Relaxed structures from a DFT study of these cases:
- the reaction In(OiPr)2* + iPrOH(g) → In(OiPr)3* + H* (on O) at a top In atom (originally bonded to 5 O) on bare bixbyite In2O3(111)
- the reaction In(OiPr)3* + 3 H* (on O) → In vacancy holding 3 H + In(OiPr)3(g) at a top In atom (originally bonded to 5 O) on bare bixbyite In2O3(111)
- the reaction In* + 3 iPrOH(g) → In vacancy holding 3 H + In(OiPr)3(g) at a top In atom (originally bonded to 5 O) on bare bixbyite In2O3(111)
- the etch reaction 1/2 In2O3(s) + 3 iPrOH(g) → In(OiPr)3(g) + 1.5 H2O(g) of bulk In2O3 (Ia-3)
- a top In atom (originally bonded to 5 O) carrying 2 OiPr (the surface has 2 H on its O atoms) on bare bixbyite In2O3(111)
- a top In atom (originally bonded to 5 O) carrying 3 OiPr (the surface has 3 H on its O atoms) on bare bixbyite In2O3(111)

They can include metastable forms and reference structures, such as a clean host or a free molecule. Learned potentials proposed many of the starting structures, and made any amorphous part.

A slab (C9H24In48O75), relaxed in r2SCAN+rVV10 with the first 40 atoms held:
156
Lattice="14.3236 0 0 -7.1618 12.4046 0 0 0 27.5" pbc="T T F"
O -0.072 6.263 6
O 1.769 9.211 6
O -1.705 9.331 6
O 3.417 6.011 6.369
O -3.668 6.436 6.37
O 0.243 12.359 6.369
O 10.505 0.03 6.508
O 8.788 2.981 6.468
O 1.933 3.287 6.508
O 5.347 3.3 6.468
O 7.343 6.12 6.468
O 9.039 9.083 6.508
In -0.003 8.268 6.784
In 6.966 1.944 6.857
In 9.152 5.06 6.857
In 5.36 5.396 6.857
In -1.804 5.543 6.966
In 3.259 8.071 6.965
In -1.463 11.191 6.966
In 10.611 2.016 7.104
In 3.6 2.203 7.105
In 1.517 5.307 7.093
In 7.267 8.181 7.105
In -3.327 8.433 7.094
In 1.802 11.065 7.093
In 0.326 2.225 7.333
In -5.4 11.005 7.333
In 5.066 11.575 7.333
O 1.904 0.682 7.372
O 12.775 1.308 7.37
O 6.798 10.41 7.373
O 5.116 0.781 7.595
O 11.085 4.04 7.595
O 5.277 7.579 7.595
O -0.346 4.232 7.854
O 3.665 9.989 7.854
O -3.326 10.585 7.854
O 1.596 7.308 8.069
O -1.633 7.364 8.07
O 0.03 10.133 8.069
O 7.206 2.219 8.941
O 8.812 5.205 8.93
O 5.408 5.019 9.001
O 10.531 1.839 9.217
O 7.465 8.213 9.235
O 3.548 2.393 9.271
O -3.937 8.3 9.346
O 1.966 11.649 9.302
O 1.928 4.856 9.419
O 0.304 1.987 9.493
O -5.609 11.168 9.476
O 5.284 11.687 9.462
In 10.543 4.019 9.735
In 2.054 0.859 9.847
In 5.385 1.217 9.752
In 5.553 7.117 9.789
In 6.834 10.218 9.819
In 12.557 1.349 9.891
In 7.187 4.178 9.919
In -0.021 4.148 9.981
In -3.613 10.329 9.956
In 3.567 10.365 9.963
In 8.718 1.158 10.105
In 1.726 6.921 10.14
In -2.066 7.453 10.108
In 0.295 10.459 10.108
In 8.952 7 10.183
In 3.78 4.259 10.303
O -1.615 9.541 10.444
O -0.344 6.285 10.479
O 1.888 9.012 10.458
O -1.947 3.407 10.597
O 5.162 9.028 10.58
O -3.267 12.367 10.581
O 6.858 0.053 10.744
O 10.834 5.908 10.713
O 3.774 6.403 10.821
O 8.872 3.321 10.931
O 5.66 3.028 11.048
O 7.087 6.083 10.969
O 1.738 1 11.942
O 12.64 0.965 11.945
H 5.996 2.8 11.938
O 7.098 10.59 11.865
O 3.489 10.731 12.049
O 9.131 0.849 12.12
O 0.285 4.084 12.116
O -3.88 10.095 12.088
O 9.164 7.518 12.336
O 3.305 3.983 12.394
O 1.48 7.027 12.514
O 0.294 10.207 12.451
In -0.378 6.083 12.625
O -1.951 7.619 12.592
In 2.082 9.194 12.613
In -1.801 9.704 12.574
In 10.685 6.107 12.84
In -3.85 12.201 12.803
In -1.61 2.964 12.878
In 5.309 9.641 12.85
In 0.168 12.35 12.941
In 1.661 2.809 13.048
In 9.049 2.915 12.992
In 3.53 6.31 12.979
In 8.568 9.503 12.968
In 7.313 6.361 13.065
In 14.239 0.016 13.158
In 10.893 0.153 13.181
O 7.071 2.101 13.406
O -1.985 5.004 13.446
O -1.863 11.672 13.352
O 8.941 5 13.47
O 5.46 5.495 13.499
O 3.747 8.333 13.474
O 6.884 8.357 13.577
O 10.879 2.272 13.713
O -5.492 11.373 13.924
O -0.018 2.008 13.983
O 5.364 11.453 13.993
In 4.522 3.752 14.203
O 3.319 1.851 14.255
H 6.729 2.352 14.316
O 1.84 11.854 14.307
O 2.901 5.111 14.742
H 1.11 7.079 15.106
H 2.072 0.633 15.346
H 1.778 11.838 15.267
O 5.907 3.035 15.535
H -2.808 12.067 15.469
C 2.921 1.287 15.56
H 0.445 5.493 15.59
H 8.608 3.241 15.688
H 3.534 7.656 15.655
H 6.782 4.889 15.891
C 1.142 6.291 15.866
C 2.559 5.745 15.98
C 4.046 0.46 16.147
H 1.668 2.975 16.059
H 4.914 1.088 16.353
C 6.656 3.909 16.38
H 4.579 6.422 16.357
C 3.562 6.821 16.361
C 2.477 2.385 16.495
C 8.028 3.3 16.613
H 3.319 3.033 16.754
H 2.558 4.973 16.758
H 0.807 6.718 16.814
H 7.921 2.292 17.023
H 3.701 0.003 17.077
H 8.608 3.902 17.314
H 2.103 1.946 17.423
H 3.35 7.201 17.363
H 4.921 4.525 17.525
C 5.914 4.103 17.693
H 5.795 3.14 18.197
H 6.458 4.78 18.356

A slab (C9H24In48O75), relaxed in r2SCAN+rVV10 with the first 40 atoms held:
156
Lattice="14.3236 0 0 -7.1618 12.4046 0 0 0 27.5" pbc="T T F"
O -0.072 6.263 6
O 1.769 9.211 6
O -1.705 9.331 6
O 3.417 6.011 6.369
O -3.668 6.436 6.37
O 0.243 12.359 6.369
O 10.505 0.03 6.508
O 8.788 2.981 6.468
O 1.933 3.287 6.508
O 5.347 3.3 6.468
O 7.343 6.12 6.468
O 9.039 9.083 6.508
In -0.003 8.268 6.784
In 6.966 1.944 6.857
In 9.152 5.06 6.857
In 5.36 5.396 6.857
In -1.804 5.543 6.966
In 3.259 8.071 6.965
In -1.463 11.191 6.966
In 10.611 2.016 7.104
In 3.6 2.203 7.105
In 1.517 5.307 7.093
In 7.267 8.181 7.105
In -3.327 8.433 7.094
In 1.802 11.065 7.093
In 0.326 2.225 7.333
In -5.4 11.005 7.333
In 5.066 11.575 7.333
O 1.904 0.682 7.372
O 12.775 1.308 7.37
O 6.798 10.41 7.373
O 5.116 0.781 7.595
O 11.085 4.04 7.595
O 5.277 7.579 7.595
O -0.346 4.232 7.854
O 3.665 9.989 7.854
O -3.326 10.585 7.854
O 1.596 7.308 8.069
O -1.633 7.364 8.07
O 0.03 10.133 8.069
O 7.215 2.214 8.938
O 8.81 5.206 8.93
O 5.413 5.016 9.002
O 10.535 1.839 9.216
O 7.462 8.214 9.235
O 3.556 2.39 9.264
O 1.973 11.641 9.305
O 1.919 4.865 9.389
O -3.939 8.31 9.351
O 0.307 1.988 9.496
O -5.61 11.178 9.481
O 5.284 11.683 9.462
In 10.546 4.022 9.732
In 5.389 1.212 9.755
In 5.55 7.12 9.792
In 6.837 10.221 9.825
In 2.056 0.869 9.882
In 12.56 1.346 9.881
In 7.193 4.172 9.922
In -0.017 4.149 9.981
In -3.616 10.343 9.964
In 3.57 10.358 9.967
In 8.724 1.152 10.101
In 1.72 6.925 10.134
In -2.068 7.462 10.107
In 0.298 10.451 10.108
In 3.772 4.267 10.245
In 8.95 7.005 10.179
O -1.618 9.548 10.447
O -0.343 6.296 10.479
O 1.89 9.006 10.47
O -1.944 3.409 10.594
O 5.165 9.026 10.588
O -3.267 12.376 10.596
O 6.866 0.046 10.74
O 10.833 5.913 10.707
O 3.759 6.405 10.816
O 8.884 3.318 10.929
O 7.082 6.082 10.968
O 5.717 2.995 11.072
O 12.632 0.959 11.933
H 6.124 2.715 11.919
O 7.097 10.594 11.871
O 1.746 1.028 11.98
O 9.139 0.841 12.116
O 0.297 4.104 12.11
O -3.882 10.115 12.104
O 3.494 10.715 12.059
O 3.33 3.914 12.28
O 9.156 7.529 12.33
O 1.473 7.02 12.547
O 0.298 10.194 12.452
In -0.392 6.085 12.625
O -1.959 7.626 12.592
In 2.086 9.183 12.629
In -1.806 9.713 12.576
In -1.622 2.972 12.85
In 10.673 6.118 12.832
In 5.306 9.635 12.867
In -3.851 12.223 12.858
In 0.181 12.334 12.933
In 9.063 2.915 12.986
In 3.496 6.286 12.976
In 8.567 9.518 12.976
In 1.668 2.858 13.105
In 7.302 6.374 13.057
In 14.244 0.035 13.153
In 10.901 0.149 13.176
O 7.087 2.096 13.401
O -2.006 5.005 13.432
O -1.849 11.679 13.352
O 8.925 5.006 13.456
O 5.427 5.521 13.498
O 3.745 8.305 13.498
O 6.887 8.362 13.588
O 10.882 2.27 13.711
O -5.503 11.38 13.949
O -0.05 2.04 13.957
In 4.607 3.664 13.989
O 5.372 11.458 13.994
O 3.362 1.81 14.263
H 6.771 2.363 14.319
O 1.847 11.841 14.304
O 2.783 4.801 14.578
H 0.766 6.495 15.16
H 1.785 11.811 15.263
H 0.278 4.788 15.397
O 5.913 3.055 15.45
H 8.523 3.816 15.639
H 5.187 0.502 15.683
C 3.302 1.556 15.719
H 3.113 7.248 15.729
H -3.412 11.854 15.684
H 1.449 0.457 15.79
C 0.878 5.61 15.799
C 2.348 5.229 15.874
H 1.236 2.204 15.961
H 6.42 4.99 16.015
C 4.18 0.376 16.074
C 1.885 1.365 16.211
H 3.728 2.443 16.199
C 6.496 3.957 16.391
H 4.267 6.088 16.386
C 3.213 6.371 16.377
C 7.966 3.608 16.555
H 2.445 4.371 16.556
H 8.071 2.55 16.812
H 0.481 5.863 16.784
H 4.235 0.287 17.162
H 1.91 1.263 17.299
H 8.422 4.201 17.351
H 2.928 6.66 17.391
H 4.69 4.095 17.581
C 5.747 3.852 17.71
H 5.818 2.832 18.096
H 6.162 4.537 18.452

A slab (C9H24In48O75), relaxed in r2SCAN+rVV10 with the first 40 atoms held:
156
Lattice="14.3236 0 0 -7.1618 12.4046 0 0 0 27.5" pbc="T T F"
O -0.072 6.263 6
O 1.769 9.211 6
O -1.705 9.331 6
O 3.417 6.011 6.369
O -3.668 6.436 6.37
O 0.243 12.359 6.369
O 10.505 0.03 6.508
O 8.788 2.981 6.468
O 1.933 3.287 6.508
O 5.347 3.3 6.468
O 7.343 6.12 6.468
O 9.039 9.083 6.508
In -0.003 8.268 6.784
In 6.966 1.944 6.857
In 9.152 5.06 6.857
In 5.36 5.396 6.857
In -1.804 5.543 6.966
In 3.259 8.071 6.965
In -1.463 11.191 6.966
In 10.611 2.016 7.104
In 3.6 2.203 7.105
In 1.517 5.307 7.093
In 7.267 8.181 7.105
In -3.327 8.433 7.094
In 1.802 11.065 7.093
In 0.326 2.225 7.333
In -5.4 11.005 7.333
In 5.066 11.575 7.333
O 1.904 0.682 7.372
O 12.775 1.308 7.37
O 6.798 10.41 7.373
O 5.116 0.781 7.595
O 11.085 4.04 7.595
O 5.277 7.579 7.595
O -0.346 4.232 7.854
O 3.665 9.989 7.854
O -3.326 10.585 7.854
O 1.596 7.308 8.069
O -1.633 7.364 8.07
O 0.03 10.133 8.069
O 7.215 2.214 8.938
O 8.809 5.206 8.93
O 5.413 5.016 9.002
O 10.535 1.839 9.216
O 7.462 8.214 9.235
O 3.556 2.39 9.264
O 1.972 11.642 9.304
O 1.919 4.865 9.389
O -3.939 8.31 9.35
O 0.308 1.988 9.496
O -5.61 11.179 9.481
O 5.284 11.683 9.462
In 10.546 4.021 9.732
In 5.388 1.212 9.756
In 5.549 7.12 9.792
In 6.837 10.221 9.826
In 2.055 0.87 9.885
In 12.56 1.346 9.882
In 7.193 4.171 9.923
In -0.016 4.149 9.982
In -3.616 10.343 9.964
In 3.57 10.358 9.967
In 8.724 1.153 10.102
In 1.72 6.926 10.134
In -2.069 7.462 10.107
In 0.298 10.452 10.108
In 3.772 4.267 10.244
In 8.949 7.005 10.179
O -1.619 9.549 10.446
O -0.343 6.296 10.479
O 1.89 9.008 10.47
O -1.944 3.41 10.593
O 5.166 9.026 10.589
O -3.267 12.377 10.597
O 6.866 0.047 10.741
O 10.832 5.913 10.707
O 3.759 6.406 10.815
O 8.884 3.317 10.93
O 7.081 6.082 10.968
O 5.716 2.996 11.072
O 12.633 0.961 11.934
H 6.122 2.716 11.92
O 7.097 10.595 11.872
O 1.746 1.029 11.983
O 9.139 0.84 12.118
O 0.296 4.104 12.111
O -3.883 10.115 12.104
O 3.495 10.717 12.058
O 3.33 3.915 12.28
O 9.155 7.53 12.329
O 1.472 7.022 12.546
O 0.296 10.194 12.451
In -0.393 6.085 12.624
O -1.96 7.625 12.592
In 2.086 9.187 12.63
In -1.806 9.713 12.575
In 10.672 6.118 12.832
In -1.622 2.972 12.852
In 5.307 9.636 12.867
In -3.851 12.224 12.859
In 0.181 12.333 12.935
In 9.062 2.914 12.988
In 3.493 6.287 12.975
In 8.567 9.517 12.976
In 1.668 2.861 13.107
In 7.301 6.374 13.058
In 14.246 0.036 13.155
In 10.902 0.149 13.177
O 7.089 2.093 13.405
O -2.008 5.005 13.432
O -1.849 11.679 13.353
O 8.924 5.006 13.455
O 5.424 5.523 13.496
O 3.744 8.307 13.497
O 6.886 8.362 13.588
O 10.882 2.27 13.712
O -5.502 11.379 13.95
O -0.049 2.042 13.961
In 4.604 3.668 13.992
O 5.373 11.459 13.994
O 3.364 1.812 14.265
H 6.771 2.366 14.321
O 1.85 11.833 14.301
O 2.775 4.801 14.575
H 0.76 6.503 15.14
H 1.789 11.795 15.26
O 5.917 3.065 15.448
H 0.263 4.798 15.378
H 8.522 3.836 15.633
H 5.218 0.548 15.686
C 3.307 1.556 15.72
H 3.097 7.25 15.728
H -3.355 11.866 15.687
H 1.488 0.403 15.794
C 0.864 5.619 15.781
C 2.331 5.232 15.868
H 1.221 2.144 15.953
H 6.414 5.001 16.015
C 4.213 0.398 16.077
C 1.895 1.327 16.21
H 3.708 2.454 16.202
C 6.497 3.968 16.389
H 4.25 6.089 16.387
C 3.195 6.372 16.375
C 7.968 3.625 16.551
H 2.421 4.375 16.552
H 8.078 2.568 16.808
H 0.46 5.875 16.763
H 4.269 0.31 17.165
H 1.919 1.232 17.299
H 8.423 4.22 17.346
H 2.907 6.66 17.389
H 4.69 4.093 17.579
C 5.748 3.857 17.708
H 5.826 2.837 18.093
H 6.159 4.544 18.452

A slab (C9H24In48O75), relaxed in r2SCAN+rVV10 with the first 40 atoms held:
156
Lattice="14.3236 0 0 -7.1618 12.4046 0 0 0 27.5" pbc="T T F"
O -0.072 6.263 6
O 1.769 9.211 6
O -1.705 9.331 6
O 3.417 6.011 6.369
O -3.668 6.436 6.37
O 0.243 12.359 6.369
O 10.505 0.03 6.508
O 8.788 2.981 6.468
O 1.933 3.287 6.508
O 5.347 3.3 6.468
O 7.343 6.12 6.468
O 9.039 9.083 6.508
In -0.003 8.268 6.784
In 6.966 1.944 6.857
In 9.152 5.06 6.857
In 5.36 5.396 6.857
In -1.804 5.543 6.966
In 3.259 8.071 6.965
In -1.463 11.191 6.966
In 10.611 2.016 7.104
In 3.6 2.203 7.105
In 1.517 5.307 7.093
In 7.267 8.181 7.105
In -3.327 8.433 7.094
In 1.802 11.065 7.093
In 0.326 2.225 7.333
In -5.4 11.005 7.333
In 5.066 11.575 7.333
O 1.904 0.682 7.372
O 12.775 1.308 7.37
O 6.798 10.41 7.373
O 5.116 0.781 7.595
O 11.085 4.04 7.595
O 5.277 7.579 7.595
O -0.346 4.232 7.854
O 3.665 9.989 7.854
O -3.326 10.585 7.854
O 1.596 7.308 8.069
O -1.633 7.364 8.07
O 0.03 10.133 8.069
O 7.213 2.215 8.937
O 8.81 5.209 8.929
O 5.412 5.018 9.002
O 10.535 1.839 9.215
O 7.461 8.214 9.236
O 3.553 2.39 9.266
O 1.972 11.642 9.305
O 1.926 4.861 9.397
O -3.938 8.311 9.352
O 0.307 1.987 9.496
O -5.61 11.177 9.481
O 5.283 11.682 9.461
In 10.546 4.022 9.731
In 5.387 1.212 9.753
In 5.549 7.119 9.792
In 6.836 10.22 9.824
In 2.057 0.869 9.878
In 12.56 1.346 9.88
In 7.193 4.175 9.918
In -0.014 4.149 9.981
In -3.616 10.342 9.964
In 3.569 10.358 9.967
In 8.722 1.154 10.1
In 1.723 6.922 10.133
In -2.067 7.463 10.106
In 0.298 10.453 10.109
In 8.95 7.006 10.18
In 3.778 4.261 10.267
O -1.618 9.549 10.447
O -0.341 6.295 10.478
O 1.889 9.006 10.47
O -1.943 3.41 10.592
O 5.164 9.025 10.588
O -3.267 12.375 10.595
O 6.864 0.048 10.74
O 10.834 5.914 10.705
O 3.76 6.404 10.819
O 8.882 3.317 10.924
O 7.082 6.082 10.97
O 5.699 3.007 11.054
O 12.63 0.958 11.931
H 6.073 2.749 11.922
O 7.096 10.594 11.87
O 1.752 1.029 11.978
O 9.137 0.842 12.115
O 0.301 4.104 12.109
O -3.882 10.115 12.105
O 3.492 10.716 12.059
O 3.338 3.93 12.321
O 9.156 7.53 12.331
O 1.472 7.021 12.549
O 0.297 10.199 12.455
In -0.391 6.084 12.622
O -1.957 7.627 12.591
In 2.085 9.183 12.628
In -1.804 9.715 12.576
In -1.623 2.972 12.846
In 10.677 6.12 12.829
In 5.305 9.634 12.866
In -3.852 12.222 12.856
In 0.176 12.343 12.932
In 9.061 2.916 12.982
In 3.494 6.285 12.978
In 8.566 9.517 12.976
In 1.67 2.855 13.1
In 7.301 6.371 13.061
In 14.241 0.034 13.15
In 10.899 0.15 13.175
O 7.083 2.105 13.401
O -2.005 5.005 13.429
O 8.933 5.004 13.444
O -1.852 11.684 13.355
O 5.424 5.518 13.498
O 3.744 8.307 13.497
O 6.886 8.36 13.589
O 10.88 2.27 13.708
O -5.505 11.382 13.947
O -0.051 2.039 13.951
O 5.37 11.458 13.993
In 4.594 3.696 14.08
O 3.346 1.831 14.288
H 6.767 2.349 14.327
O 1.841 11.856 14.306
O 2.786 4.845 14.625
H 0.643 6.421 15.123
H 1.78 11.808 15.264
H 0.264 4.686 15.359
O 5.92 2.98 15.482
H 7.844 4.904 15.54
H 5.131 0.469 15.696
C 3.263 1.553 15.736
H 2.913 7.333 15.709
H -3.487 11.847 15.678
H 1.397 0.473 15.786
C 0.795 5.549 15.771
C 2.285 5.273 15.896
H 1.202 2.221 15.971
H 6.299 5.668 15.986
C 4.121 0.356 16.082
C 1.841 1.372 16.216
H 3.689 2.428 16.236
C 7.081 4.978 16.319
C 3.046 6.489 16.393
H 4.117 6.287 16.452
C 6.494 3.608 16.623
H 2.42 4.442 16.605
H 0.35 5.782 16.741
H 7.319 2.947 16.93
H 4.167 0.247 17.169
H 7.549 5.4 17.212
H 1.858 1.259 17.304
H 2.699 6.789 17.384
H 4.642 4.304 17.493
C 5.49 3.667 17.763
H 5.115 2.672 18.001
H 5.949 4.088 18.66

A molecule (C9H21InO3), relaxed in r2SCAN+rVV10:
34
C9H21InO3
In 0.001 -0.051 -0.258
O 0.538 -1.245 -1.759
C 1.316 -2.399 -1.457
C 2.66 -2.011 -0.863
C 0.553 -3.351 -0.551
H 1.484 -2.887 -2.427
H 2.514 -1.542 0.118
H 3.3 -2.884 -0.716
H 3.177 -1.308 -1.518
H -0.417 -3.593 -0.986
H 1.105 -4.281 -0.395
H 0.398 -2.89 0.432
O -0.964 1.646 -0.64
C -1.458 1.917 -1.951
C -2.302 3.175 -1.85
C -2.252 0.743 -2.501
H -0.61 2.113 -2.625
H -1.715 3.992 -1.431
H -3.158 2.996 -1.197
H -2.669 3.476 -2.834
H -3.089 0.518 -1.834
H -1.622 -0.147 -2.598
H -2.654 0.966 -3.492
O 0.407 -0.531 1.63
C 0.11 0.383 2.685
C 0.664 -0.226 3.961
C 0.699 1.758 2.41
H -0.981 0.483 2.786
H 1.749 -0.321 3.886
H 0.427 0.399 4.824
H 0.242 -1.218 4.121
H 0.268 2.195 1.504
H 0.494 2.447 3.232
H 1.782 1.678 2.29

A molecule (C9H21InO3), relaxed in r2SCAN+rVV10:
34
C9H21InO3
In -0.644 0.283 -0.28
O 0.49 -0.364 1.239
C 1.146 -1.622 1.143
C 0.163 -2.73 0.794
C 1.825 -1.876 2.478
H 1.921 -1.582 0.359
H -0.616 -2.787 1.558
H -0.313 -2.541 -0.176
H 0.657 -3.701 0.728
H 1.076 -1.933 3.27
H 2.388 -2.812 2.459
H 2.51 -1.062 2.713
O -2.11 1.566 0.063
C -2.258 2.135 1.364
C -3.33 3.204 1.252
C -0.943 2.701 1.876
H -2.603 1.359 2.065
H -4.253 2.775 0.864
H -3.001 3.988 0.567
H -3.533 3.652 2.227
H -0.573 3.461 1.183
H -0.19 1.912 1.982
H -1.066 3.163 2.858
O -0.403 -0.364 -2.145
C 0.852 -0.905 -2.539
C 0.758 -1.209 -4.024
C 1.988 0.06 -2.234
H 1.04 -1.849 -2
H 0.581 -0.287 -4.58
H 1.681 -1.667 -4.387
H -0.07 -1.89 -4.217
H 2.054 0.262 -1.158
H 2.954 -0.344 -2.546
H 1.821 1.006 -2.756
